Relaxed structures: P4/nmm InBi(001) on P63/mmc Ru(10-11)

4 cells of InBi(001) on 7 of Ru(10-11), with [010] along [10-1-2]; the film is strained by +0.0% and −2.9% in the plane and +3.2% along its normal. The learned potential PET-MAD placed the film on the substrate, for up to three pairs of terminations. DFT then relaxed up to 6 Å on each side of the interface, with the rest of the substrate held and the rest of the film rigid, and the same atoms of each slab alone.

The interface (24 Bi, 24 In and 84 Ru atoms), relaxed in r2SCAN+rVV10:
132
Lattice="0 9.7305 0 -9.4471 -4.8653 0 0 0 40.32" pbc="T T F"
Ru -6.749 -0.173 6.812
Ru -4.05 -0.173 6.812
Ru -1.351 -0.173 6.812
Ru -8.099 4.692 6.812
Ru -5.4 4.692 6.812
Ru -2.7 4.692 6.812
Ru -0.001 4.692 6.812
Ru -8.098 -2.393 7.096
Ru -5.398 -2.393 7.096
Ru -6.748 2.472 7.096
Ru -4.049 2.472 7.096
Ru -1.35 2.472 7.096
Ru -2.699 7.337 7.096
Ru 0 7.337 7.096
Ru -8.1 0.918 8.768
Ru -5.4 0.918 8.768
Ru -2.701 0.918 8.768
Ru -0.002 0.918 8.768
Ru -6.75 5.783 8.768
Ru -4.051 5.783 8.768
Ru -1.352 5.783 8.768
Ru -6.748 -1.321 9.072
Ru -4.049 -1.321 9.072
Ru -8.098 3.544 9.072
Ru -5.399 3.544 9.072
Ru -2.7 3.544 9.072
Ru 0 3.544 9.072
Ru -1.35 8.409 9.072
Ru -8.098 -2.809 10.822
Ru -6.749 2.057 10.822
Ru -4.049 2.057 10.822
Ru -1.35 2.057 10.822
Ru -5.399 6.922 10.822
Ru -2.7 6.922 10.822
Ru -0.001 6.922 10.822
Ru -8.098 -0.189 11.159
Ru -5.399 -0.188 11.159
Ru -2.7 -0.189 11.159
Ru -6.748 4.677 11.159
Ru -4.049 4.677 11.159
Ru -1.35 4.677 11.159
Ru -0.001 9.542 11.159
Ru -9.442 -1.677 12.849
Ru -1.353 8.05 12.85
Ru -6.745 -1.682 12.861
Ru -4.046 -1.679 12.856
Ru -8.093 3.186 12.859
Ru -5.399 3.181 12.863
Ru -2.702 3.183 12.866
Ru -8.098 -3.924 13.186
Ru -6.751 0.938 13.199
Ru -4.057 0.941 13.192
Ru -1.347 0.938 13.193
Ru -5.401 5.801 13.196
Ru -2.709 5.805 13.186
Ru -0.005 5.805 13.185
Ru -8.106 -0.508 14.914
Ru -5.39 -0.515 14.909
Ru -2.702 -0.518 14.911
Ru -9.439 4.348 14.893
Ru -6.751 4.328 14.933
Ru -4.056 4.347 14.92
Ru -1.359 4.333 14.901
Ru -9.431 -2.791 15.235
Ru -4.061 6.935 15.243
Ru -6.75 -2.792 15.291
Ru -8.108 2.085 15.274
Ru -5.401 2.069 15.276
Ru -2.712 2.07 15.301
Ru -1.343 6.934 15.251
Ru -1.345 0.574 16.932
Ru -8.098 5.407 16.946
Ru -2.696 5.411 16.943
Ru -0.01 5.421 16.893
Ru -6.755 0.532 16.972
Ru -4.019 0.552 16.966
Ru -5.408 5.435 16.951
Ru -8.098 -1.677 17.208
Ru -5.406 -1.661 17.195
Ru -4.033 3.199 17.218
Ru -1.333 3.208 17.207
Ru -2.679 8.025 17.184
Ru -0.068 8.081 17.186
Ru -6.757 3.153 17.278
In -9.419 -3.117 19.14
Bi -8.471 1.671 19.142
In -4.013 6.653 19.132
In -5.211 1.697 19.164
Bi -6.731 4.877 19.337
Bi -2.533 -0.142 19.351
In -6.744 -1.145 19.527
Bi -2.558 3.976 19.48
In -8.572 -0.509 21.808
Bi -4.638 -2.185 21.886
In -8.761 3.238 21.94
Bi -5.709 1.69 22.05
Bi -1.594 6.152 22.04
Bi -9.309 -3.463 22.055
In -5.084 4.641 22.39
In -2.758 1.58 22.529
Bi -7.28 -0.775 24.612
Bi -2.557 -0.775 24.612
Bi -7.28 4.09 24.612
Bi -2.557 4.09 24.612
In -7.279 -3.208 26.515
In -7.279 1.658 26.515
In -2.556 1.658 26.515
In -2.556 6.523 26.515
In -4.918 -0.775 26.573
In -4.918 4.09 26.573
In -0.194 4.09 26.573
In -0.194 8.956 26.573
Bi -4.918 1.657 28.476
Bi -0.194 1.657 28.476
Bi -4.918 6.522 28.476
Bi -0.194 6.522 28.476
Bi -7.286 -0.773 29.893
Bi -2.563 -0.772 29.893
Bi -7.286 4.093 29.893
Bi -2.563 4.093 29.893
In -7.27 -3.206 31.77
In -4.92 -0.77 31.839
In -7.27 1.66 31.77
In -2.546 1.66 31.77
In -4.92 4.095 31.839
In -0.197 4.095 31.839
In -2.546 6.525 31.77
In -0.197 8.96 31.839
Bi -4.908 1.663 33.639
Bi -0.184 1.663 33.639
Bi -4.908 6.528 33.639
Bi -0.184 6.528 33.639

The strained slab of P4/nmm InBi(001) alone (24 Bi and 24 In atoms), relaxed in r2SCAN+rVV10:
48
Lattice="0 9.7305 0 -9.4471 -4.8653 0 0 0 28" pbc="T T F"
Bi -7.078 -0.779 6.845
Bi -2.354 -0.778 6.843
Bi -7.078 4.087 6.843
Bi -2.354 4.086 6.843
In -7.08 -3.21 8.687
In -9.44 -0.776 8.742
In -4.716 -0.778 8.741
In -7.081 1.657 8.686
In -2.357 1.656 8.686
In -9.44 4.09 8.74
In -4.716 4.087 8.74
In -2.357 6.521 8.685
Bi -9.444 -3.208 10.656
Bi -9.444 1.658 10.655
Bi -4.721 1.653 10.656
Bi -4.72 6.518 10.656
Bi -7.083 -0.782 12.07
Bi -2.359 -0.782 12.07
Bi -7.083 4.084 12.07
Bi -2.359 4.084 12.07
In -7.082 -3.214 13.974
In -9.444 -0.781 14.032
In -4.721 -0.781 14.032
In -7.082 1.651 13.974
In -2.359 1.651 13.974
In -9.444 4.084 14.032
In -4.721 4.084 14.032
In -2.359 6.517 13.974
Bi -9.444 -3.214 15.934
Bi -9.444 1.651 15.934
Bi -4.721 1.651 15.934
Bi -4.721 6.516 15.934
Bi -7.089 -0.779 17.351
Bi -2.365 -0.779 17.351
Bi -7.089 4.086 17.351
Bi -2.365 4.086 17.351
In -7.073 -3.212 19.228
In -7.073 1.653 19.228
In -2.349 1.653 19.228
In -2.349 6.519 19.228
In -4.723 -0.776 19.297
In -4.723 4.089 19.297
In 0 4.089 19.297
In 0 8.954 19.297
Bi -9.434 -3.209 21.097
Bi -9.434 1.657 21.097
Bi -4.71 1.657 21.097
Bi -4.71 6.522 21.097
